Relaxed structures from a DFT study of an O vacancy near the interface of amorphous Al2O3 on bixbyite In2O3(001)

They can include metastable forms and reference structures, such as a clean host or a free molecule. Learned potentials proposed many of the starting structures, and made any amorphous part.

A periodic cell (Al88In96O275, charge +1, net moment 1 μB), relaxed in HSE06:
459
Lattice="10.1571 10.1571 0 -10.1571 10.1571 0 0 0 26.5713" pbc="T T T"
O 1.764 4.276 0.004
O -0.587 13.415 0.016
O -3.703 14.221 0.147
O -3.758 4.01 0.194
O -6.352 9.578 0.315
O 1.943 14.684 0.268
O 3.86 9.555 0.364
In -7.489 7.832 0.94
In 2.688 7.903 1.035
In -2.348 2.69 1.13
In 0.04 4.923 1.092
In 0.193 9.9 1.093
In -2.304 12.881 1.129
In 0.085 15.128 1.118
In 0.158 20.003 1.056
In 2.67 2.769 1.176
In -2.556 7.803 1.164
In 7.6 7.775 1.15
In -4.89 10.77 1.211
In -4.813 5.471 1.286
In 5.361 5.481 1.289
In 5.277 10.76 1.275
In 2.704 12.985 1.259
O -0.855 1.255 2.077
O 1.21 6.427 2.074
O -3.872 9.137 2.121
O 6.3 9.113 2.143
O -0.867 11.436 2.112
O 1.194 16.632 2.14
O -6.027 14.239 2.166
O -6.161 6.842 2.315
O 4.005 6.834 2.346
O 4.177 14.241 2.262
O -8.469 9.228 2.379
O 1.691 9.215 2.448
O -1.451 4.136 2.49
O -3.367 6.38 2.533
O -1.09 8.699 2.483
O -6.528 11.535 2.516
O -1.435 14.314 2.495
O -3.363 16.525 2.539
O -1.098 18.839 2.474
O 1.331 3.663 2.592
O 3.646 11.531 2.567
O -3.693 11.925 2.61
O 6.484 11.905 2.646
O 1.351 13.828 2.691
In 2.636 5.258 3.305
In -2.362 10.318 3.332
In 7.813 10.293 3.339
In 2.645 15.438 3.329
In 0.467 7.768 3.643
In -0.191 2.692 3.673
In -4.646 7.795 3.674
In 5.524 7.791 3.695
In -5.273 12.871 3.737
In -0.191 12.858 3.703
In 0.47 17.943 3.653
In 4.895 12.867 3.786
In -7.504 10.338 3.98
In 2.656 10.345 4.029
In -2.382 5.243 4.072
In -2.373 15.401 4.081
O -6.169 8.75 4.749
O 1.342 1.735 4.813
O 1.71 6.377 4.848
O -1.059 6.821 4.796
O 3.997 8.749 4.765
O -3.381 9.208 4.849
O 1.335 11.881 4.847
O -3.738 13.853 4.818
O 6.433 13.856 4.834
O -1.055 16.984 4.807
O 3.641 4.153 4.879
O 6.785 9.207 4.867
O 8.744 11.449 4.856
O -1.427 11.451 4.868
O 3.644 14.317 4.924
O 1.719 16.544 4.879
O -0.956 4.048 5.25
O -3.849 6.457 5.235
O 6.316 6.453 5.243
O -8.91 9.138 5.189
O 1.241 9.123 5.211
O -6.067 11.51 5.25
O 4.09 11.512 5.293
O -0.967 14.209 5.27
In 0.15 0.514 6.218
In -2.384 2.711 6.234
In 2.681 2.715 6.223
In 0.147 5.597 6.224
In -7.492 7.797 6.219
In -2.411 7.793 6.213
In 2.662 7.79 6.215
In 7.753 7.793 6.225
In -4.942 9.987 6.209
In 5.222 9.982 6.227
In 0.142 10.664 6.23
In -2.397 12.864 6.235
In 2.678 12.881 6.247
In -4.945 15.066 6.239
In 0.153 15.759 6.231
In 5.214 15.075 6.255
O 1.267 4.06 7.197
O 4.084 6.446 7.187
O -6.069 6.455 7.199
O -0.984 9.128 7.175
O -3.827 11.527 7.181
O 6.343 11.53 7.182
O 1.261 14.22 7.212
O -0.973 19.291 7.173
O -1.431 6.371 7.549
O -6.518 9.218 7.538
O 3.637 9.208 7.545
O -1.039 1.739 7.629
O -3.362 4.135 7.559
O 1.328 6.823 7.631
O -3.757 8.764 7.616
O 6.404 8.763 7.628
O -8.441 11.447 7.572
O 1.71 11.445 7.588
O -1.049 11.89 7.637
O -3.368 14.291 7.554
O -1.429 16.529 7.557
O 1.332 16.986 7.641
O -6.134 13.828 7.656
O 4.025 13.837 7.683
In 2.677 5.25 8.43
In -2.408 10.327 8.406
In 7.757 10.333 8.404
In 2.676 15.411 8.443
In 0.502 2.708 8.762
In -5.292 7.799 8.753
In -0.213 7.789 8.763
In 4.859 7.794 8.753
In -4.591 12.866 8.778
In 0.494 12.86 8.769
In 5.573 12.869 8.784
In -0.21 17.947 8.766
In -2.383 5.249 9.096
In -7.482 10.326 9.106
In 2.672 10.321 9.111
In -2.388 15.402 9.094
O -3.741 6.827 9.838
O 6.41 6.82 9.832
O -1.036 3.664 9.87
O 1.327 8.753 9.89
O -1.436 9.21 9.932
O 8.723 9.211 9.928
O -3.368 11.443 9.936
O 6.795 11.447 9.936
O -6.138 11.887 9.927
O 4.019 11.881 9.924
O -1.047 13.817 9.87
O 1.332 18.917 9.884
O 1.715 4.126 9.974
O 3.635 6.383 9.954
O 1.707 14.28 9.978
O 3.639 16.547 9.961
O 1.255 1.363 10.347
O -3.776 4.068 10.303
O -0.961 6.431 10.325
O 4.083 9.149 10.314
O -6.068 9.155 10.31
O -3.788 14.219 10.298
O -0.966 16.587 10.327
O 1.251 11.513 10.355
In -2.365 2.711 11.283
In 0.148 4.877 11.302
In -4.901 5.606 11.28
In 5.247 5.599 11.277
In -7.466 7.818 11.299
In -2.428 7.785 11.285
In 2.684 7.814 11.301
In 7.721 7.786 11.272
In 0.12 9.989 11.309
In -4.952 10.681 11.324
In 5.198 10.685 11.32
In -7.47 12.837 11.342
In 2.683 12.83 11.341
In -2.376 12.861 11.285
In 0.136 15.026 11.301
In 0.121 20.154 11.298
O 4.139 14.188 12.147
O -3.863 9.13 12.238
O 6.291 9.132 12.222
O -6.016 14.186 12.172
O 1.246 6.418 12.344
O 1.243 16.571 12.334
O -0.98 1.361 12.374
O -0.985 11.511 12.381
O -1.381 4.11 12.644
O -3.349 6.353 12.612
O -1.054 8.755 12.637
O -8.477 9.178 12.644
O -3.732 11.956 12.636
O 6.427 11.963 12.626
O -1.402 14.262 12.636
O -3.359 16.512 12.6
O -1.066 18.92 12.625
O 1.37 3.643 12.746
O -6.117 6.869 12.685
O 4.03 6.863 12.679
O 1.684 9.178 12.665
O 1.354 13.79 12.739
O 3.632 11.449 12.835
O -6.525 11.451 12.838
In 2.745 5.26 13.389
In -2.48 10.262 13.447
In 7.669 10.272 13.43
In 2.747 15.406 13.36
In 0.405 7.73 13.794
In 0.379 17.88 13.761
In -0.14 2.708 13.912
In -4.622 7.72 13.944
In 5.524 7.723 13.922
In -5.232 12.87 13.858
In -0.154 12.858 13.909
In 4.931 12.871 13.852
In -2.29 15.439 14.148
In -2.263 5.287 14.154
In -7.572 10.188 14.26
In 2.586 10.193 14.28
O 3.849 4.247 14.822
O 3.815 14.356 14.786
O -1.205 6.944 14.869
O -3.146 8.909 14.895
O 6.985 8.927 14.879
O -1.237 17.104 14.855
O 1.086 1.363 15.043
O -5.982 9.035 15.001
O 4.188 9.031 14.985
O -3.431 3.567 15.075
O 1.073 11.527 15.072
O -3.448 13.705 15.087
O 8.691 11.24 15.191
O -1.47 11.251 15.207
O -4.346 11.372 15.209
O 5.832 11.377 15.191
O 2.173 16.394 15.22
O -3.996 6.133 15.288
O 6.134 6.137 15.266
O 2.127 6.238 15.252
O -0.816 14.281 15.329
O -0.817 4.086 15.37
O 1.128 19 15.401
O 1.125 8.857 15.454
Al -2.895 12.136 15.787
Al 7.28 12.16 15.758
Al 7.987 8.02 15.942
Al -0.007 0.106 16.036
Al -2.131 8.01 15.966
Al -5.368 10.275 16.108
Al 0 10.288 16.093
Al 4.814 10.27 16.08
O 3.371 11.292 16.245
Al -4.169 14.866 16.241
Al -4.056 4.724 16.295
Al 3.04 4.901 16.29
O -6.794 11.31 16.305
Al 3.079 15.048 16.255
O 1.601 3.822 16.45
O 1.619 13.985 16.404
Al 1.716 17.427 16.609
Al 1.917 2.051 16.736
Al 1.655 7.245 16.677
Al 1.941 12.207 16.707
Al 0.077 14.886 16.698
Al 0.024 4.678 16.79
O -0.988 9.014 16.931
O -0.988 19.14 16.887
O -5.554 14.218 17.138
O 4.663 14.252 17.112
O 0.105 6.424 17.236
O 0.155 16.62 17.171
O -2.633 4.813 17.45
O -3.01 7.54 17.415
O 7.071 7.6 17.399
O -2.739 15.011 17.398
O 0.651 0.986 17.463
O 0.673 11.188 17.524
O 7.256 12.221 17.517
O 2.876 6.12 17.628
O -4.539 9.852 17.586
O 5.586 9.89 17.611
O -2.837 12.195 17.555
O 2.862 16.24 17.606
O 1.508 18.617 17.979
O 1.472 8.423 18.072
O -0.391 14.067 18.292
Al -0.242 18.149 18.283
O -0.391 3.802 18.418
Al -0.289 8.094 18.387
Al -2.159 13.616 18.401
Al -2.6 16.437 18.416
Al -2.175 3.367 18.532
Al -2.511 6.249 18.48
O 2.48 12.912 18.453
Al 4.186 13.372 18.548
O 2.4 2.743 18.55
Al -4.242 8.26 18.591
Al 5.886 8.316 18.614
Al -6.022 13.325 18.577
Al -3.617 10.951 18.711
Al 6.52 11.016 18.678
O -5.964 7.916 18.938
O 4.183 7.983 19.013
Al -9.337 10.694 19.159
Al -7.493 8.647 19.294
Al 0.786 10.832 19.262
Al 1.107 13.719 19.319
Al 3.3 6.16 19.407
Al 2.64 8.704 19.36
O -5.12 11.946 19.355
O 5.054 12 19.381
Al 3.353 16.329 19.358
O -1.237 17.006 19.432
Al 1.078 3.589 19.499
O -3.879 6.626 19.471
O 6.255 6.63 19.491
O -1.19 6.895 19.532
O -3.313 9.404 19.618
O -0.394 9.513 19.612
O 6.899 9.516 19.617
O -0.359 19.511 19.565
O 4.307 4.536 19.675
O -7.623 10.349 19.695
O -3.194 14.061 19.737
O 4.29 14.722 19.665
O -3.257 4.018 19.764
O 2.499 10.415 19.759
O 7.855 11.911 19.883
O -2.4 11.599 20.045
O 1.892 5.037 20.11
O 0.328 12.323 20.141
O 1.88 15.023 20.21
O 2.142 17.451 20.271
O 2.215 7.404 20.448
Al 8.363 9.537 20.633
Al -4.21 15.45 20.62
Al -4.21 5.383 20.666
Al -1.886 9.806 20.666
Al -6.177 11.131 20.72
Al 3.961 11.183 20.762
Al -3.639 12.706 20.918
Al 6.454 12.843 20.938
O 0.376 3.02 21.11
Al -1.13 2.098 21.241
O -5.849 6.262 21.241
Al -1.566 16.8 21.234
O 4.304 6.191 21.281
Al -1.534 6.733 21.338
Al 3.751 4.208 21.443
O -7.032 12.596 21.417
Al 3.702 14.406 21.417
Al -0.896 12.405 21.514
O 3.131 12.633 21.517
Al 1.683 16.304 21.612
Al 1.684 6.132 21.656
O -4.602 11.364 21.717
O 5.597 11.42 21.706
O -2.834 5.681 21.817
O 7.921 8.23 21.783
O -2.206 8.349 21.825
O -6.412 9.503 21.768
O 3.779 9.522 21.807
O -4.682 14.061 21.81
O 5.452 14.133 21.833
O -2.835 15.757 21.771
O 9.12 10.606 21.898
O -0.951 10.684 22.008
O -0.074 16.233 21.995
O -2.345 2.955 22.134
O -0.06 5.989 22.126
O -2.388 13.059 22.131
Al -6.165 7.73 22.203
Al 3.95 7.706 22.166
Al 1.623 2.826 22.427
O 0.144 13.54 22.447
O 2.378 4.572 22.544
O 2.477 14.837 22.65
Al 1.818 13.039 22.791
O 2.4 17.505 22.842
O -8.731 11.159 22.876
O 2.438 7.28 22.961
O 1.514 11.173 22.966
Al -3.152 4.269 23.131
Al -7.252 10.219 23.141
Al -3.179 14.369 23.103
Al 2.984 10.238 23.202
Al -3.2 8.323 23.346
Al 6.953 8.259 23.331
Al -0.052 0.092 23.361
Al 0.02 10.294 23.413
Al -0.147 15.084 23.409
O -4.917 7.741 23.487
O 5.226 7.713 23.472
Al -4.441 11.375 23.465
Al 5.77 11.382 23.462
Al -0.072 5.006 23.682
O 0.675 3.342 23.931
O 6.887 9.998 23.945
O 0.098 18.757 23.933
O 0.146 8.639 23.984
O -3.271 10.053 23.985
O -6.095 11.164 24.067
O 4.145 11.166 24.121
O -1.688 4.754 24.221
O -4.005 5.399 24.222
O -3.997 12.906 24.176
O 6.213 12.91 24.186
O -1.679 14.821 24.18
O -3.995 15.523 24.218
O -2.198 17.531 24.443
O -2.18 7.45 24.464
Al 1.766 17.9 24.508
Al 1.769 7.842 24.575
O -7.659 9.391 24.586
O 1.585 13.393 24.569
O 0.861 16.085 24.564
O -0.771 1.047 24.714
O 0.916 6.069 24.719
O 2.561 9.426 24.652
O -0.672 11.261 24.784
Al -5.322 6.376 24.894
Al 4.914 6.436 24.882
O 4.085 14.776 25.247
Al 2.31 15.075 25.168
O 4.082 4.683 25.262
Al -2.654 5.891 25.278
Al -2.614 15.947 25.277
Al 0.279 2.381 25.41
Al 2.429 5.278 25.357
Al -0.682 7.851 25.438
Al 7.876 10.486 25.37
Al -2.238 10.553 25.374
Al -0.692 17.944 25.387
O 3.141 17.016 25.459
O 3.195 6.929 25.567
Al 0.452 12.468 25.583
Al -4.893 13.511 25.556
Al 5.256 13.474 25.562
Al -6.966 10.709 25.674
Al 3.243 10.72 25.759
O -4.128 6.757 26.303
O 6.047 6.767 26.306
O 8.599 9.149 26.306
O -1.544 9.208 26.331
O -8.583 11.527 26.263
O 0.882 18.306 26.314
O 0.909 8.21 26.363
O -5.934 12.237 26.391
O 4.207 12.222 26.441
O -0.705 3.25 26.537
O 6.913 11.301 26.53
O -3.213 11.363 26.527
O 1.591 11.397 26.525
O -1.349 6.406 26.567
O -1.345 16.52 26.557

A periodic cell (Al88In96O275), relaxed in HSE06:
459
Lattice="10.1571 10.1571 0 -10.1571 10.1571 0 0 0 26.5713" pbc="T T T"
O -0.597 3.224 0.004
O -3.725 3.987 0.182
O 1.927 4.476 0.232
O -3.729 14.146 0.176
O 1.94 14.651 0.252
O -6.295 9.493 0.363
O 3.865 9.488 0.361
In -7.483 7.78 0.952
In 2.673 7.781 0.952
In -2.301 2.686 1.133
In 0.081 4.946 1.089
In -2.551 7.758 1.145
In 7.609 7.761 1.149
In 0.206 9.838 1.077
In -2.296 12.846 1.123
In 0.082 15.108 1.086
In 0.205 19.998 1.078
In 2.705 2.794 1.24
In 2.705 12.951 1.243
In -4.805 5.438 1.274
In 5.354 5.439 1.276
In -4.872 10.733 1.252
In 5.283 10.73 1.254
O -0.85 1.242 2.106
O 1.194 6.429 2.139
O -3.848 9.096 2.133
O 6.31 9.095 2.134
O -0.851 11.399 2.103
O 1.191 16.59 2.141
O -5.975 14.208 2.241
O 4.184 14.206 2.244
O -6.155 6.798 2.331
O 4.003 6.799 2.33
O -8.448 9.174 2.414
O 1.709 9.17 2.417
O -1.424 4.133 2.49
O -3.363 6.348 2.53
O -1.086 8.664 2.474
O -1.424 14.291 2.483
O -3.362 16.505 2.53
O -1.086 18.824 2.476
O -6.501 11.505 2.553
O 3.656 11.503 2.555
O -3.667 11.889 2.632
O 6.489 11.886 2.636
O 1.363 3.637 2.678
O 1.364 13.793 2.682
In 2.648 5.248 3.322
In -2.337 10.283 3.329
In 7.821 10.283 3.333
In 2.647 15.405 3.321
In -0.183 2.678 3.689
In -4.638 7.769 3.672
In 0.478 7.76 3.65
In 5.519 7.769 3.673
In -0.184 12.833 3.687
In 0.479 17.919 3.652
In -5.249 12.842 3.768
In 4.908 12.842 3.77
In -7.496 10.316 3.996
In 2.66 10.315 3.997
In -2.368 5.228 4.068
In -2.366 15.385 4.066
O 1.346 1.706 4.838
O -1.051 6.811 4.806
O -6.154 8.73 4.758
O 4.003 8.73 4.76
O 1.346 11.861 4.838
O -3.719 13.841 4.828
O 6.438 13.841 4.83
O -1.052 16.968 4.806
O 3.654 4.14 4.913
O 1.726 6.363 4.88
O -3.37 9.192 4.856
O 6.787 9.192 4.857
O -1.415 11.434 4.868
O 8.743 11.434 4.87
O 3.653 14.298 4.915
O 1.726 16.52 4.88
O -3.839 6.441 5.237
O 6.318 6.441 5.235
O -8.906 9.115 5.207
O 1.25 9.114 5.207
O -0.955 4.038 5.263
O -6.062 11.495 5.279
O 4.095 11.494 5.281
O -0.955 14.194 5.26
In 0.153 0.5 6.226
In -2.383 2.7 6.234
In 2.684 2.708 6.233
In 0.155 5.59 6.227
In -7.486 7.781 6.218
In -2.404 7.783 6.214
In 2.67 7.781 6.218
In 7.753 7.783 6.214
In -4.931 9.971 6.212
In 5.226 9.971 6.213
In 0.152 10.656 6.226
In -2.383 12.856 6.232
In 2.684 12.865 6.233
In -4.939 15.061 6.244
In 5.217 15.061 6.245
In 0.156 15.747 6.226
O 1.269 4.054 7.208
O -6.063 6.443 7.199
O 4.094 6.443 7.198
O -0.977 9.125 7.176
O -3.817 11.521 7.182
O 6.34 11.522 7.184
O 1.268 14.211 7.208
O -0.977 19.282 7.175
O -6.516 9.208 7.544
O 3.641 9.207 7.545
O -1.04 1.731 7.64
O -3.361 4.128 7.56
O -1.426 6.367 7.555
O 1.334 6.82 7.645
O -3.751 8.757 7.622
O 6.407 8.758 7.622
O -8.442 11.443 7.586
O 1.715 11.443 7.587
O -1.04 11.888 7.638
O -3.361 14.285 7.558
O -1.426 16.524 7.554
O 1.334 16.977 7.644
O -6.131 13.827 7.675
O 4.026 13.827 7.676
In 2.681 5.248 8.437
In -2.404 10.328 8.403
In 7.753 10.329 8.403
In 2.681 15.406 8.437
In 0.498 2.708 8.766
In -5.296 7.798 8.753
In -0.208 7.789 8.762
In 4.861 7.798 8.752
In -4.585 12.866 8.778
In 0.498 12.864 8.766
In 5.573 12.867 8.78
In -0.208 17.947 8.761
In -2.388 5.251 9.094
In -7.479 10.327 9.108
In 2.678 10.327 9.109
In -2.388 15.408 9.092
O -3.744 6.829 9.835
O 6.413 6.829 9.833
O -1.041 3.669 9.872
O 1.328 8.764 9.888
O -1.433 9.217 9.928
O 8.725 9.218 9.927
O -3.365 11.45 9.937
O 6.793 11.45 9.939
O -6.139 11.892 9.931
O 4.018 11.892 9.931
O -1.041 13.827 9.868
O 1.328 18.921 9.888
O 1.709 4.132 9.981
O 3.634 6.393 9.96
O 1.709 14.289 9.98
O 3.634 16.55 9.961
O -3.786 4.072 10.303
O -0.965 6.438 10.327
O -6.071 9.159 10.314
O 4.086 9.159 10.314
O -3.787 14.23 10.299
O -0.965 16.596 10.325
O 1.254 1.369 10.354
O 1.254 11.525 10.354
In -2.374 2.721 11.285
In 2.681 2.689 11.346
In 0.14 4.885 11.303
In -4.908 5.613 11.28
In 5.248 5.613 11.277
In -7.474 7.828 11.302
In -2.432 7.798 11.275
In 2.683 7.828 11.301
In 7.724 7.8 11.272
In 0.119 10.004 11.301
In -4.962 10.696 11.325
In 5.196 10.696 11.325
In 2.682 12.846 11.345
In -2.375 12.877 11.281
In 0.14 15.043 11.301
In 0.12 20.163 11.301
O -3.865 9.147 12.223
O 6.293 9.148 12.223
O -6.022 14.203 12.164
O 4.135 14.202 12.165
O 1.237 6.434 12.345
O 1.236 16.591 12.348
O -0.982 1.378 12.377
O -0.984 11.533 12.375
O -1.399 4.126 12.642
O -3.355 6.373 12.601
O -1.062 8.778 12.627
O -3.738 11.976 12.632
O 6.42 11.976 12.635
O -1.403 14.283 12.634
O -3.357 16.532 12.596
O -1.063 18.936 12.625
O 1.356 3.656 12.746
O -6.127 6.879 12.68
O 4.03 6.881 12.679
O -8.476 9.197 12.655
O 1.68 9.196 12.656
O 1.355 13.812 12.744
O -6.534 11.47 12.841
O 3.624 11.469 12.842
In 2.737 5.276 13.381
In -2.483 10.292 13.429
In 7.677 10.293 13.43
In 2.737 15.432 13.382
In 0.39 7.753 13.786
In 0.388 17.914 13.785
In -0.159 2.734 13.922
In -4.634 7.747 13.925
In 5.522 7.75 13.923
In -5.237 12.892 13.858
In -0.162 12.888 13.912
In 4.921 12.891 13.858
In -2.283 15.472 14.144
In -2.279 5.313 14.152
In -7.591 10.219 14.281
In 2.566 10.217 14.279
O 3.824 4.249 14.805
O 3.82 14.4 14.807
O -1.237 6.987 14.858
O -3.169 8.956 14.874
O 6.986 8.96 14.874
O -1.241 17.146 14.853
O -5.983 9.052 14.978
O 4.174 9.054 14.98
O 1.06 1.404 15.075
O -3.435 3.574 15.088
O 1.06 11.561 15.071
O -3.436 13.733 15.087
O 6.123 6.151 15.246
O 2.142 6.274 15.246
O -1.48 11.28 15.201
O 8.678 11.282 15.202
O -4.352 11.407 15.207
O 5.803 11.408 15.213
O 2.151 16.43 15.249
O -0.813 4.156 15.345
O -4.034 6.146 15.25
O -0.812 14.318 15.325
O 1.104 8.896 15.43
O 1.105 19.054 15.427
Al -2.901 12.163 15.79
Al 7.258 12.163 15.79
Al -2.157 8.066 15.946
Al 8.001 8.069 15.944
Al -0.011 0.171 16.091
Al -5.373 10.293 16.083
Al -0.015 10.323 16.087
Al 4.783 10.293 16.086
O -6.815 11.311 16.246
O 3.34 11.31 16.249
Al -4.12 4.742 16.257
Al 3.054 4.921 16.279
Al -4.125 14.903 16.251
Al 3.058 15.08 16.28
O 1.605 3.855 16.418
O 1.604 14.016 16.417
Al 1.923 2.079 16.731
Al 0.059 4.747 16.743
Al 1.666 7.282 16.664
Al 1.919 12.237 16.719
Al 0.057 14.922 16.714
Al 1.672 17.44 16.664
O -1.014 9.051 16.917
O -1.016 19.215 16.915
O -5.522 14.253 17.114
O 4.637 14.251 17.117
O 0.11 6.484 17.201
O 0.11 16.651 17.184
O -2.691 4.873 17.406
O -3.095 7.605 17.36
O 7.064 7.614 17.362
O -2.696 15.044 17.398
O 0.643 1.067 17.532
O 0.642 11.223 17.524
O 2.858 6.12 17.629
O -4.579 9.902 17.584
O 5.571 9.904 17.592
O -2.849 12.222 17.559
O 7.304 12.219 17.562
O 2.859 16.271 17.637
O 1.463 8.488 18.017
O 1.471 18.642 18.009
O -0.392 3.897 18.346
O -0.391 14.091 18.312
Al -2.161 3.47 18.43
Al -2.572 6.323 18.405
Al -0.292 8.128 18.357
Al -2.158 13.639 18.411
Al -2.558 16.49 18.403
Al -0.281 18.311 18.353
O 2.465 2.765 18.467
O 2.46 12.926 18.465
Al -4.304 8.304 18.577
Al 5.863 8.308 18.586
Al -5.979 13.363 18.556
Al 4.175 13.367 18.559
Al -3.641 10.976 18.719
Al 6.514 10.986 18.71
O -6.019 8.008 18.978
O 4.151 7.993 18.983
Al 0.753 0.79 19.307
Al -7.572 8.722 19.347
Al 2.601 8.703 19.343
Al 0.762 10.854 19.264
Al 1.1 13.737 19.348
Al 1.08 3.498 19.421
Al 3.36 6.211 19.384
O -3.956 6.597 19.4
O 6.23 6.612 19.418
O -1.261 6.952 19.449
O -5.136 11.978 19.384
O 5.027 11.984 19.389
Al 3.377 16.397 19.388
O -1.245 17.128 19.446
O 4.304 4.575 19.645
O -3.335 9.412 19.597
O 6.836 9.44 19.597
O -0.413 9.531 19.602
O -0.397 19.713 19.597
O -3.235 3.91 19.73
O -3.216 14.068 19.726
O 4.287 14.732 19.652
O -7.698 10.427 19.776
O 2.463 10.412 19.759
O -2.435 11.603 20.051
O 7.77 11.64 20.056
O 0.302 12.341 20.156
O 1.9 4.845 20.254
O 2.109 7.307 20.285
O 1.887 15.018 20.264
O 2.11 17.477 20.293
Al -4.224 5.321 20.601
Al 8.266 9.823 20.649
Al -4.213 15.473 20.595
Al -1.914 9.83 20.656
Al -6.226 11.174 20.771
Al 3.925 11.171 20.776
Al -3.676 12.728 20.916
Al 6.458 12.739 20.922
O -5.873 6.273 21.209
O 4.281 6.26 21.213
Al -1.588 16.94 21.249
Al -1.591 6.779 21.253
Al 3.675 4.254 21.401
Al 3.667 14.405 21.403
Al -0.959 2.261 21.464
Al -0.907 12.419 21.543
O -7.068 12.64 21.492
O 3.093 12.635 21.505
Al 1.668 6.158 21.627
Al 1.667 16.324 21.633
O -2.852 5.677 21.735
O -4.63 11.391 21.739
O 5.529 11.384 21.734
O -2.847 15.837 21.737
O -2.257 8.369 21.796
O 7.907 8.376 21.792
O -6.412 9.501 21.785
O 3.737 9.501 21.779
O -4.717 14.108 21.784
O 5.43 14.112 21.79
O -0.098 6.114 21.986
O -0.977 10.692 22.013
O 9.205 10.703 21.986
O -0.1 16.277 21.994
O -2.427 2.935 22.12
O -2.406 13.102 22.11
Al -6.167 7.724 22.199
Al 3.989 7.72 22.192
O 0.138 3.379 22.365
O 0.139 13.546 22.482
O 2.477 4.673 22.687
O 2.488 14.833 22.692
Al 1.801 2.855 22.775
Al 1.816 13.018 22.806
O 2.401 7.352 22.855
O 2.402 17.511 22.862
O -8.652 11.139 22.95
O 1.498 11.136 22.953
Al -3.216 4.24 23.089
Al -3.215 14.398 23.086
Al -7.211 10.164 23.209
Al 2.941 10.161 23.208
Al -3.211 8.305 23.339
Al 6.944 8.309 23.333
Al 0.011 0.102 23.399
Al -0.171 4.935 23.372
Al 0.008 10.249 23.405
Al -0.186 15.113 23.392
O -4.927 7.731 23.486
O 5.229 7.736 23.478
Al -4.424 11.359 23.482
Al 5.732 11.359 23.48
O 0.122 8.59 23.962
O -3.256 10.031 23.982
O 6.904 10.035 23.974
O 0.121 18.756 23.96
O -1.701 4.683 24.148
O -6.044 11.093 24.132
O 4.114 11.084 24.13
O -4.013 5.39 24.188
O -3.991 12.896 24.176
O 6.159 12.896 24.179
O -1.715 14.855 24.161
O -4.024 15.549 24.181
O -2.196 7.403 24.436
O -2.201 17.569 24.436
O 1.554 3.194 24.542
O 0.856 5.895 24.544
Al 1.764 7.709 24.534
Al 1.767 17.869 24.541
O 1.632 13.32 24.586
O 0.864 16.043 24.555
O -7.646 9.357 24.66
O 2.509 9.354 24.66
O -0.676 1.07 24.774
O -0.668 11.221 24.785
Al 4.829 6.348 24.894
Al -5.318 6.353 24.901
Al 2.307 4.873 25.127
Al 2.321 15.027 25.143
Al -2.636 5.828 25.237
Al -2.652 15.996 25.239
O 4.088 4.58 25.267
O 4.104 14.749 25.29
Al -0.691 7.79 25.399
Al -2.23 10.512 25.38
Al 7.924 10.516 25.377
Al -0.696 17.958 25.398
O 3.139 6.815 25.455
O 3.144 16.978 25.46
Al 0.445 2.272 25.578
Al 0.463 12.421 25.581
Al -4.902 13.435 25.578
Al 5.258 13.432 25.588
Al -6.931 10.642 25.756
Al 3.226 10.639 25.756
O -4.123 6.723 26.298
O 6.025 6.721 26.293
O 0.888 8.089 26.334
O -1.537 9.156 26.318
O 8.621 9.165 26.319
O 0.887 18.249 26.331
O -5.947 12.171 26.439
O 4.209 12.169 26.441
O -1.358 6.352 26.539
O -3.21 11.318 26.532
O 1.586 11.339 26.532
O 6.942 11.319 26.532
O -8.572 11.352 26.517
O -1.363 16.519 26.539
O -0.582 13.384 26.568
